Relaxed structures from a DFT study of the asymmetric 61.9° grain boundary (1 -5 5)/(-7 -1 1) (Σ17) in CsCl-type ScAl

They can include metastable forms and reference structures, such as a clean host or a free molecule. Learned potentials proposed many of the starting structures, and made any amorphous part.

A form of the boundary (126 Al and 126 Sc atoms), relaxed in r2SCAN:
252
Lattice="9.5328 0 -0.0017 2.3832 17.0194 -0.0003 -2.2674 -2.2788 30.3899" pbc="T T T"
Al 0 0 0
Al 4.766 0 0
Sc 9.519 15.368 0.004
Sc 7.164 1.714 0.398
Al 4.745 3.345 0.393
Al 9.608 3.34 0.47
Sc 2.421 5.123 0.604
Sc 7.162 5.028 0.83
Al 4.836 6.873 0.829
Sc 2.416 8.384 1.046
Al 9.597 6.744 1.14
Al 4.85 9.865 1.212
Sc 7.216 8.286 1.483
Sc 2.448 11.58 1.512
Al 9.589 9.965 1.676
Sc 7.161 11.593 1.663
Al 4.793 13.32 1.768
Al 9.593 13.179 2
Sc 2.405 15.013 2.123
Sc 7.177 14.98 2.18
Al 4.789 16.765 2.167
Al 2.386 2.961 2.528
Sc 4.819 1.411 2.597
Sc 9.491 1.402 2.628
Al 9.543 16.697 2.602
Sc 4.692 4.77 2.917
Sc 9.577 4.657 3.047
Al 7.114 3.201 3.152
Al 2.31 6.51 3.172
Al 7.138 6.101 3.625
Sc 4.801 7.998 3.628
Al 2.286 9.655 3.733
Sc 9.447 7.977 3.819
Sc 4.691 11.187 3.84
Al 7.14 9.767 4.062
Al 2.397 12.867 4.096
Sc 9.541 11.335 4.318
Al 7.065 12.788 4.254
Sc 4.788 14.713 4.33
Sc 9.518 14.514 4.538
Al 2.307 16.398 4.656
Al 7.26 16.426 4.669
Sc 2.407 1.081 4.792
Sc 7.193 1.162 5.123
Sc 2.443 4.349 5.091
Al 4.86 2.919 5.176
Al 9.566 2.892 5.29
Al 4.831 5.769 5.64
Al 9.601 5.732 5.753
Sc 2.458 7.685 5.884
Sc 7.2 4.27 6.06
Sc 7.161 7.578 6.099
Al 4.782 9.482 6.362
Al 4.84 12.452 6.356
Al 9.619 9.288 6.514
Sc 2.261 11.134 6.555
Sc 2.532 14.31 6.586
Sc 7.096 14.333 6.638
Sc 7.363 11.108 6.687
Al 4.812 16.109 6.9
Al 9.564 16.021 6.984
Sc 0.089 0.811 7.188
Sc 4.735 0.855 7.171
Al 2.396 2.633 7.359
Al 9.577 13.145 7.382
Al 2.406 5.382 7.693
Sc 4.98 3.86 8.227
Sc 4.802 7.11 8.185
Sc 9.369 3.842 8.275
Sc 9.547 7.056 8.254
Al 7.179 1.699 8.388
Al 4.833 13.918 8.505
Al 7.171 8.84 8.698
Sc 2.438 8.897 8.779
Al 2.855 15.761 8.933
Al 7.158 5.761 9.033
Sc 4.928 10.971 8.981
Al 6.776 15.799 8.958
Al 2.419 0.68 9.139
Sc 9.49 10.779 9.067
Sc 2.288 12.999 9.442
Sc 7.372 13.078 9.58
Sc 9.59 15.633 9.802
Al 2.402 6.289 10.042
Sc -0.131 1.148 10.409
Sc 4.958 1.176 10.423
Sc 2.422 3.335 10.392
Al 4.745 8.583 10.529
Al 9.716 8.452 10.6
Sc 7.176 3.405 10.786
Al 7.186 10.534 10.904
Al 2.481 10.681 10.913
Al 4.791 13.175 11.095
Sc 4.938 5.634 11.19
Sc 9.414 5.581 11.213
Al 9.645 13.034 11.228
Sc 7.207 7.79 11.515
Al 2.524 15.329 11.496
Al 7.151 15.353 11.547
Al 2.41 0.712 11.928
Al 7.184 0.522 12.044
Sc 2.478 8.11 12.202
Al 0.211 3.046 12.499
Al 4.631 3.092 12.51
Sc 4.812 10.543 12.538
Sc 9.625 10.508 12.518
Al 2.423 5.231 12.774
Sc 7.161 12.716 12.9
Sc 2.505 12.803 12.898
Al 7.176 5.418 13.102
Sc 4.816 15.032 13.311
Sc 9.613 14.974 13.308
Al 5.022 7.741 13.435
Al 9.419 7.722 13.408
Sc 0.105 0.284 13.667
Sc 4.738 0.328 13.656
Sc 7.201 2.652 13.923
Al 7.216 9.838 13.86
Sc 2.411 2.744 14.312
Al 2.451 10.219 14.269
Sc 0.127 5.098 14.654
Sc 4.718 5.116 14.651
Al 4.732 12.4 14.692
Al 9.715 12.394 14.651
Al 7.219 14.729 14.98
Sc 2.422 7.37 15.083
Al 2.455 14.684 15.092
Al 7.188 0.056 15.297
Sc 7.222 7.371 15.307
Al 2.424 0.012 15.41
Al -0.072 2.347 15.738
Al 4.911 2.34 15.697
Sc 4.926 9.625 15.739
Sc 9.516 9.643 15.736
Al 7.192 4.522 16.121
Sc 7.232 11.997 16.077
Al 2.428 4.903 16.529
Sc 2.442 12.088 16.467
Sc 4.906 14.413 16.733
Sc 9.538 14.457 16.722
Al 0.224 7.019 16.981
Al 4.622 7 16.955
Sc 4.827 -0.291 17.078
Sc 0.031 -0.234 17.082
Al 2.468 9.323 17.288
Sc 7.139 1.938 17.491
Sc 2.482 2.024 17.49
Al 7.22 9.51 17.616
Sc 0.018 4.233 17.872
Sc 4.831 4.198 17.852
Al 5.013 11.649 17.879
Al 9.432 11.695 17.89
Sc 7.165 6.631 18.187
Al 2.459 14.219 18.345
Al 7.233 14.028 18.461
Al 2.493 -0.612 18.842
Al 7.119 -0.588 18.893
Sc 2.437 6.951 18.874
Al -0.001 1.707 19.162
Sc 4.705 9.107 19.2
Sc 0.229 9.16 19.176
Al 4.852 1.566 19.295
Al 7.163 4.06 19.476
Al 2.457 4.207 19.485
Sc 2.468 11.336 19.603
Al -0.073 6.289 19.79
Al 4.899 6.157 19.86
Sc 7.222 11.406 19.997
Sc 4.685 13.565 19.967
Sc 9.774 13.592 19.98
Al 7.241 8.452 20.347
Sc 0.054 -0.893 20.588
Sc 2.272 1.663 20.81
Sc 7.355 1.741 20.948
Sc 0.153 3.962 21.322
Al 7.224 14.061 21.25
Al 2.868 -1.058 21.432
Sc 4.715 3.77 21.409
Al 2.485 8.98 21.357
Al 6.788 -1.02 21.456
Sc 7.205 5.843 21.61
Al 2.472 5.9 21.691
Al 4.81 0.823 21.884
Al 2.464 13.041 22.001
Sc 0.097 7.685 22.135
Sc 0.275 10.899 22.114
Sc 4.841 7.631 22.205
Sc 4.663 10.88 22.163
Al 7.237 9.359 22.697
Al 0.066 1.595 23.007
Al 7.248 12.108 23.03
Sc 4.908 13.886 23.218
Sc 9.554 13.93 23.202
Al 0.08 -1.28 23.406
Al 4.831 -1.368 23.489
Sc 2.28 3.633 23.703
Sc 2.547 0.408 23.751
Sc 7.111 0.431 23.803
Sc 7.382 3.607 23.834
Al 0.025 5.453 23.876
Al 4.804 2.289 24.034
Al 4.861 5.259 24.028
Sc 2.483 7.163 24.29
Sc 2.443 10.471 24.329
Sc 7.185 7.055 24.506
Al 0.042 9.009 24.636
Al 4.812 8.972 24.749
Al 0.077 11.848 25.099
Al 4.783 11.821 25.214
Sc 7.2 10.392 25.298
Sc 2.451 13.579 25.267
Sc 7.236 13.66 25.598
Al 2.383 -1.685 25.721
Al 7.336 -1.657 25.734
Sc 0.125 0.226 25.852
Sc 4.856 0.028 26.06
Al 2.578 1.953 26.135
Sc 0.102 3.406 26.072
Al 7.246 1.874 26.293
Al 2.504 4.974 26.327
Sc 4.952 3.554 26.549
Sc 0.196 6.764 26.571
Al 7.357 5.086 26.657
Sc 4.843 6.743 26.761
Al 2.505 8.64 26.765
Al 7.333 8.231 27.218
Al 2.529 11.54 27.238
Sc 0.066 10.083 27.342
Sc 4.951 9.971 27.472
Al 0.101 -1.957 27.788
Sc 0.152 13.339 27.761
Sc 4.824 13.33 27.793
Al 7.257 11.779 27.862
Al 4.854 -2.024 28.222
Sc 2.467 -0.24 28.209
Sc 7.238 -0.273 28.266
Al 0.05 1.562 28.389
Al 4.85 1.421 28.622
Sc 2.483 3.148 28.727
Al 0.055 4.776 28.714
Sc 7.195 3.161 28.878
Sc 2.427 6.455 28.907
Al 4.793 4.876 29.178
Al 0.046 7.997 29.249
Sc 7.227 6.357 29.344
Al 4.807 7.868 29.56
Sc 2.481 9.713 29.559
Sc 7.222 9.617 29.786
Al 0.035 11.401 29.92
Al 4.898 11.396 29.997
Sc 2.48 13.026 29.992
Sc 0.124 -0.627 30.386

A form of the boundary (126 Al and 126 Sc atoms), relaxed in r2SCAN:
252
Lattice="9.5328 0 0.0048 2.3832 17.0194 0.0125 -2.3298 -2.2411 30.4352" pbc="T T T"
Al 0 0 0
Al 4.766 0 0
Sc 2.393 1.654 0
Sc 7.163 1.718 0.39
Al 4.747 3.354 0.385
Al 9.609 3.339 0.469
Sc 2.419 5.127 0.603
Sc 7.167 5.033 0.826
Al 4.839 6.874 0.835
Sc 2.424 8.376 1.031
Al 9.603 6.756 1.156
Al 4.85 9.866 1.228
Sc 7.214 8.285 1.484
Sc 2.447 11.576 1.5
Al 9.597 9.952 1.686
Sc 7.165 11.585 1.664
Al 4.792 13.304 1.779
Al 9.594 13.177 2.011
Sc 2.403 15.016 2.123
Sc 7.175 14.978 2.177
Al 4.789 16.765 2.172
Al 2.382 2.964 2.528
Sc 4.817 1.415 2.579
Sc 9.487 1.399 2.622
Al 9.536 16.693 2.595
Sc 4.688 4.772 2.907
Sc 9.577 4.657 3.042
Al 7.111 3.203 3.143
Al 2.311 6.523 3.184
Al 7.132 6.104 3.637
Sc 4.809 8.004 3.667
Al 2.281 9.638 3.709
Sc 9.436 7.975 3.844
Sc 4.684 11.173 3.883
Al 7.138 9.772 4.091
Al 2.391 12.865 4.081
Al 7.069 12.785 4.245
Sc 9.544 11.316 4.318
Sc 4.785 14.703 4.331
Sc 9.517 14.519 4.555
Al 7.252 16.436 4.647
Al 2.315 16.401 4.655
Sc 2.406 1.081 4.788
Sc 7.192 1.155 5.108
Sc 2.447 4.339 5.092
Al 4.861 2.912 5.155
Al 9.569 2.887 5.285
Al 4.834 5.756 5.625
Al 9.599 5.714 5.751
Sc 2.432 7.723 5.905
Sc 7.198 4.242 6.051
Sc 7.179 7.564 6.158
Al 4.831 12.455 6.397
Al 4.854 9.51 6.501
Al 9.548 9.299 6.62
Sc 2.223 11.133 6.558
Sc 2.514 14.303 6.577
Sc 7.104 14.352 6.619
Sc 7.404 11.178 6.721
Al 4.798 16.115 6.889
Al 9.573 16.043 7.019
Sc 4.733 0.862 7.146
Sc 0.08 0.823 7.177
Al 2.393 2.625 7.362
Al 9.575 13.185 7.418
Al 2.397 5.324 7.688
Sc 4.72 7.064 8.153
Sc 9.374 3.84 8.296
Sc 4.971 3.861 8.252
Sc 9.642 7.011 8.259
Al 7.171 1.691 8.398
Al 4.819 13.962 8.512
Sc 2.384 9.005 8.802
Sc 7.208 8.884 8.889
Al 9.574 10.907 8.906
Al 2.816 15.762 8.91
Al 6.788 15.803 8.935
Al 7.162 5.823 8.982
Al 2.411 0.668 9.115
Sc 4.821 11.083 9.103
Sc 2.239 12.984 9.428
Sc 7.405 13.028 9.495
Sc 9.575 15.595 9.876
Al 2.471 6.275 10.022
Sc -0.134 1.141 10.402
Sc 4.937 1.182 10.396
Sc 2.419 3.311 10.461
Al 4.728 8.51 10.566
Al 9.591 8.707 10.587
Sc 7.186 3.46 10.74
Al 2.231 10.716 10.98
Al 7.36 10.68 11
Al 4.79 13.359 11.121
Sc 5.003 5.688 11.212
Sc 9.401 5.754 11.18
Al 9.608 12.857 11.222
Al 2.662 15.329 11.481
Al 6.98 15.396 11.531
Al 2.432 0.531 11.859
Sc 7.203 7.981 11.92
Al 7.142 0.663 12.039
Sc 2.363 8.121 12.144
Al 0.111 3.133 12.432
Sc 4.771 10.622 12.413
Al 4.737 3.1 12.494
Al 2.403 5.29 12.773
Sc 9.586 10.487 12.771
Sc 7.14 12.804 12.89
Sc 2.467 12.828 12.952
Al 7.234 5.378 13.097
Sc 9.598 15.048 13.167
Al 4.844 7.872 13.497
Sc 4.802 15.009 13.479
Sc 0.076 0.323 13.577
Al 9.501 7.682 13.599
Sc 4.727 0.345 13.706
Sc 2.398 2.69 14.119
Sc 7.219 2.658 14.077
Al 7.061 10.107 14.068
Al 2.522 10.163 14.256
Sc 4.739 5.173 14.555
Sc 0.121 5.027 14.66
Al 4.796 12.314 14.709
Al 9.558 12.584 14.685
Al 7.32 14.714 15.006
Al 2.323 14.817 15.117
Sc 2.436 7.356 15.166
Al 7.278 -0.018 15.321
Sc 7.166 7.443 15.272
Al 2.281 0.084 15.432
Al 4.806 2.485 15.729
Al 0.044 2.215 15.753
Sc 9.481 9.772 15.778
Sc 4.862 9.625 15.883
Al 7.08 4.636 16.182
Sc 7.203 12.109 16.318
Al 2.541 4.692 16.37
Sc 2.383 12.141 16.36
Sc 4.875 14.454 16.732
Al 0.1 7.116 16.839
Al 4.758 6.926 16.941
Sc 9.526 14.476 16.861
Sc 4.8 -0.211 16.959
Sc 0.004 -0.249 17.271
Al 2.368 9.42 17.341
Sc 2.461 1.994 17.548
Sc 7.135 1.971 17.486
Sc 0.016 4.311 17.667
Al 7.198 9.508 17.665
Al 4.864 11.698 17.944
Sc 4.83 4.177 18.025
Al 9.491 11.665 18.006
Sc 7.239 6.677 18.294
Al 2.46 14.135 18.399
Sc 2.399 6.817 18.518
Al 7.17 14.268 18.579
Al 2.622 -0.597 18.907
Al 6.94 -0.53 18.957
Al -0.006 1.942 19.216
Sc 4.599 9.11 19.226
Al 4.811 1.44 19.317
Sc 0.201 9.045 19.258
Al 2.242 4.118 19.438
Al 7.37 4.082 19.458
Sc 2.416 11.339 19.697
Al 0.011 6.092 19.851
Al 4.874 6.289 19.872
Sc 7.183 11.487 19.977
Sc 4.665 13.616 20.041
Sc 9.735 13.657 20.036
Al 7.13 8.524 20.416
Sc 0.027 -0.796 20.562
Sc 2.197 1.771 20.943
Sc 7.363 1.814 21.01
Sc 4.781 3.715 21.334
Al 7.191 14.13 21.323
Al 2.813 -1.004 21.503
Al 6.785 -0.964 21.528
Al 0.028 3.891 21.532
Sc 2.394 5.914 21.549
Al 2.44 8.976 21.456
Sc 7.218 5.793 21.635
Al 4.782 0.836 21.926
Al 2.431 13.108 22.039
Sc 0.227 10.959 22.142
Sc -0.04 7.787 22.179
Sc 4.631 10.938 22.186
Sc 4.882 7.734 22.285
Al 7.205 9.475 22.75
Al 0.027 1.613 23.02
Al 7.209 12.173 23.075
Sc 4.869 13.937 23.292
Sc 9.521 13.976 23.261
Al 0.029 -1.245 23.419
Al 4.803 -1.316 23.549
Sc 2.198 3.62 23.716
Sc 2.498 0.446 23.819
Al 0.054 5.5 23.817
Sc 7.088 0.495 23.861
Sc 7.379 3.665 23.88
Al 4.747 5.289 23.936
Al 4.771 2.344 24.041
Sc 2.423 7.235 24.28
Sc 2.404 10.557 24.387
Sc 7.17 7.075 24.533
Al 0.003 9.085 24.687
Al 4.768 9.042 24.813
Al 0.033 11.911 25.153
Sc 7.155 10.459 25.346
Al 4.741 11.887 25.283
Sc 2.41 13.643 25.33
Sc 7.196 13.717 25.65
Al 2.349 -1.637 25.791
Al 7.286 -1.603 25.783
Sc 0.084 0.28 25.882
Sc 4.817 0.096 26.107
Sc 0.057 3.483 26.12
Al 2.533 2.013 26.193
Al 2.464 5.026 26.347
Al 7.211 1.933 26.357
Sc 4.918 3.625 26.555
Sc 0.166 6.823 26.594
Al 7.321 5.161 26.729
Sc 4.792 6.794 26.771
Al 2.47 8.695 26.801
Al 7.29 8.276 27.254
Al 2.491 11.596 27.294
Sc 0.024 10.141 27.396
Sc 4.914 10.027 27.531
Al 0.065 -1.895 27.843
Sc 0.114 13.399 27.816
Al 7.219 11.835 27.91
Sc 4.785 13.383 27.859
Al 4.813 -1.966 28.266
Sc 2.426 -0.18 28.261
Sc 7.199 -0.218 28.315
Al 0.008 1.621 28.427
Al 4.809 1.494 28.659
Sc 2.437 3.213 28.773
Al 0.005 4.847 28.752
Sc 7.155 3.222 28.938
Sc 2.387 6.513 28.954
Al 4.751 4.932 29.21
Al -0.001 8.043 29.282
Sc 7.177 6.422 29.407
Al 4.763 7.924 29.603
Sc 2.434 9.766 29.612
Sc 7.183 9.672 29.835
Al -0.007 11.46 29.969
Sc 2.438 13.081 30.048
Al 4.855 11.444 30.053
Sc 7.209 13.145 30.438

A form of the boundary (126 Al and 126 Sc atoms), relaxed in r2SCAN:
252
Lattice="9.5328 0 -0.0046 2.3832 17.0194 0.0027 -2.4049 -2.214 30.3847" pbc="T T T"
Al 0 0 0
Al 4.766 0 0
Sc 2.391 1.66 0.001
Sc 9.511 15.366 -0.001
Sc 7.159 1.733 0.347
Al 4.737 3.368 0.396
Al 9.606 3.342 0.454
Sc 2.415 5.127 0.589
Sc 7.163 5.033 0.805
Al 4.827 6.858 0.847
Sc 2.411 8.376 1.028
Al 9.597 6.743 1.147
Al 4.839 9.874 1.26
Sc 7.215 8.284 1.441
Sc 2.443 11.576 1.514
Al 9.587 9.965 1.711
Sc 7.159 11.588 1.668
Al 4.78 13.27 1.827
Al 9.589 13.174 2.012
Sc 2.4 15.022 2.133
Sc 7.166 14.977 2.162
Al 4.789 16.786 2.179
Al 2.384 2.975 2.53
Sc 4.812 1.424 2.571
Sc 9.489 1.398 2.608
Al 9.525 16.721 2.562
Sc 4.698 4.769 2.923
Sc 9.577 4.647 3.027
Al 7.119 3.18 3.099
Al 2.314 6.501 3.164
Al 7.159 6.121 3.601
Sc 4.824 7.994 3.64
Al 2.283 9.642 3.712
Sc 9.455 7.967 3.838
Sc 4.709 11.132 3.942
Al 7.191 9.743 4.047
Al 2.427 12.865 4.098
Al 7.064 12.806 4.248
Sc 4.785 14.744 4.32
Sc 9.555 11.359 4.367
Sc 9.523 14.567 4.52
Al 7.237 16.445 4.63
Al 2.328 16.42 4.67
Sc 2.403 1.106 4.79
Sc 7.179 1.147 5.104
Sc 2.42 4.35 5.112
Al 4.838 2.908 5.161
Al 9.562 2.881 5.253
Al 9.581 5.739 5.718
Al 4.812 5.753 5.658
Sc 2.515 7.69 5.883
Sc 7.207 4.219 5.964
Sc 7.093 7.522 6.16
Al 4.827 12.533 6.37
Al 9.546 9.264 6.537
Sc 2.329 11.051 6.545
Sc 2.506 14.299 6.578
Sc 7.081 14.373 6.618
Al 4.829 9.38 6.662
Sc 7.289 11.088 6.689
Al 4.765 16.137 6.882
Al 9.584 16.031 7.022
Sc 4.706 0.864 7.142
Sc 0.071 0.87 7.177
Al 9.552 13.13 7.293
Al 2.395 2.667 7.382
Al 2.493 5.459 7.712
Al 4.8 6.951 8.112
Sc 4.969 3.881 8.182
Sc 9.569 7.025 8.232
Sc 9.342 3.875 8.303
Al 7.143 1.689 8.379
Al 4.782 14.008 8.518
Sc 2.572 8.767 8.739
Al 7.094 5.797 8.924
Sc 6.986 8.769 8.887
Al 2.766 15.804 8.897
Al 6.752 15.837 8.938
Sc 9.565 10.847 8.995
Al 2.373 0.687 9.112
Sc 4.801 11.165 9.068
Sc 2.238 13.077 9.492
Sc 7.335 13.103 9.519
Sc 9.531 15.625 9.867
Al 2.206 6.222 10.107
Sc -0.178 1.167 10.391
Sc 4.89 1.203 10.411
Sc 2.367 3.315 10.457
Al 4.702 8.507 10.515
Al 9.602 8.519 10.592
Sc 7.091 3.439 10.728
Al 2.36 10.665 10.871
Sc 4.872 5.729 11.029
Al 7.276 10.681 10.951
Al 4.768 13.33 11.123
Sc 9.211 5.672 11.227
Al 9.561 12.946 11.225
Al 2.588 15.36 11.484
Al 6.965 15.406 11.534
Al 2.363 0.554 11.855
Sc 7.13 7.981 11.919
Al 7.117 0.641 12.042
Sc 2.399 8.111 12.146
Al 0.046 3.095 12.442
Sc 4.781 10.561 12.434
Al 4.658 3.175 12.488
Sc 9.626 10.493 12.63
Al 2.298 5.284 12.76
Sc 2.455 12.813 12.912
Sc 7.094 12.81 12.882
Al 6.995 5.371 13.078
Sc 9.559 15.041 13.193
Sc 4.752 15.035 13.436
Al 9.474 7.729 13.519
Al 4.81 7.776 13.509
Sc 0.029 0.329 13.612
Sc 4.673 0.374 13.674
Sc 7.138 2.665 14.045
Al 7.164 10.108 14.022
Sc 2.328 2.694 14.119
Al 2.502 10.168 14.244
Sc -0.018 5.065 14.618
Sc 4.586 5.155 14.606
Al 9.542 12.519 14.631
Al 4.752 12.348 14.665
Al 7.23 14.744 14.967
Sc 2.342 7.368 15.148
Al 2.31 14.791 15.084
Sc 7.155 7.445 15.236
Al 7.186 0.021 15.3
Al 2.266 0.069 15.417
Al 4.744 2.464 15.719
Al -0.045 2.293 15.753
Sc 4.91 9.657 15.778
Sc 9.514 9.747 15.766
Al 6.995 4.644 16.14
Sc 2.358 12.148 16.339
Sc 7.169 12.119 16.265
Al 2.332 4.704 16.362
Sc 4.824 14.438 16.71
Sc 9.468 14.484 16.772
Sc 4.745 -0.222 16.948
Al 4.686 7.037 16.875
Al 0.023 7.083 16.865
Sc -0.062 -0.229 17.191
Al 2.502 9.442 17.306
Sc 2.402 2.002 17.503
Sc 7.041 2 17.472
Al 7.199 9.529 17.624
Sc -0.13 4.319 17.754
Sc 4.716 4.251 17.95
Al 4.839 11.638 17.896
Al 9.451 11.717 17.942
Sc 7.098 6.701 18.238
Al 2.38 14.172 18.342
Sc 2.367 6.832 18.465
Al 7.133 14.258 18.529
Al 2.531 -0.594 18.85
Al 6.908 -0.548 18.9
Al -0.064 1.866 19.159
Sc 0.285 9.14 19.157
Al 4.729 1.483 19.261
Al 2.22 4.131 19.433
Sc 4.625 9.084 19.355
Al 7.136 4.147 19.513
Sc 2.406 11.373 19.656
Al -0.105 6.294 19.792
Al 4.795 6.306 19.869
Sc 7.13 11.497 19.927
Sc 4.607 13.61 19.973
Sc 9.675 13.645 19.993
Al 7.291 8.59 20.277
Sc -0.035 -0.813 20.517
Sc 2.161 1.71 20.865
Sc 7.259 1.735 20.892
Sc 4.695 3.648 21.316
Al 7.124 14.125 21.272
Al 2.744 -1.024 21.446
Sc -0.069 3.966 21.389
Al 6.73 -0.992 21.487
Sc 2.511 6.043 21.497
Al 2.403 9.016 21.46
Sc 6.925 6.045 21.645
Al 4.714 0.804 21.866
Al 2.354 13.123 22.005
Sc 0.154 10.937 22.081
Sc -0.072 7.787 22.152
Sc 4.527 10.931 22.202
Al 4.696 7.862 22.272
Al 7.003 9.353 22.672
Al 7.102 12.145 23.002
Al -0.056 1.682 23.091
Sc 4.79 13.948 23.242
Sc 9.426 13.943 23.207
Al -0.087 -1.218 23.362
Al 4.732 -1.324 23.503
Sc 2.207 3.724 23.695
Al 4.668 5.432 23.722
Sc 2.416 0.439 23.766
Sc 6.991 0.513 23.806
Sc 7.167 3.762 23.839
Al -0.05 5.549 23.847
Al 4.67 2.28 24.014
Sc 2.404 7.291 24.224
Sc 2.29 10.594 24.42
Sc 6.981 7.123 24.501
Al -0.085 9.074 24.666
Al 4.684 9.059 24.726
Al 9.467 11.932 25.127
Al 4.659 11.904 25.223
Sc 7.077 10.462 25.272
Sc 2.318 13.665 25.281
Sc 7.093 13.706 25.594
Al 7.169 -1.607 25.714
Al 2.259 -1.633 25.754
Sc -0.027 0.246 25.864
Sc -0.058 3.453 26.017
Sc 4.711 0.069 26.064
Al 2.432 2.006 26.136
Al 7.069 1.947 26.286
Al 2.305 5.069 26.337
Sc 4.787 3.68 26.442
Sc 0.042 6.845 26.546
Al 7.213 5.171 26.672
Sc 4.673 6.818 26.744
Al 2.337 8.692 26.783
Al 7.183 8.311 27.22
Al 2.378 11.633 27.285
Sc -0.081 10.165 27.357
Sc 4.798 10.043 27.461
Al -0.029 -1.909 27.822
Sc 0.008 13.414 27.776
Sc 4.685 13.389 27.813
Al 7.112 11.838 27.854
Al 4.707 -1.974 28.205
Sc 2.33 -0.164 28.222
Sc 7.096 -0.21 28.251
Al -0.093 1.638 28.372
Al 4.716 1.542 28.557
Sc 2.338 3.225 28.716
Al -0.09 4.847 28.673
Sc 7.054 3.236 28.87
Sc 2.282 6.528 28.943
Al 4.658 4.938 29.124
Al -0.101 8.07 29.237
Sc 7.086 6.437 29.356
Al 4.669 7.954 29.537
Sc 2.334 9.779 29.579
Sc 7.081 9.685 29.795
Al -0.109 11.47 29.93
Al 4.76 11.445 29.988
Sc 2.337 13.079 30.037
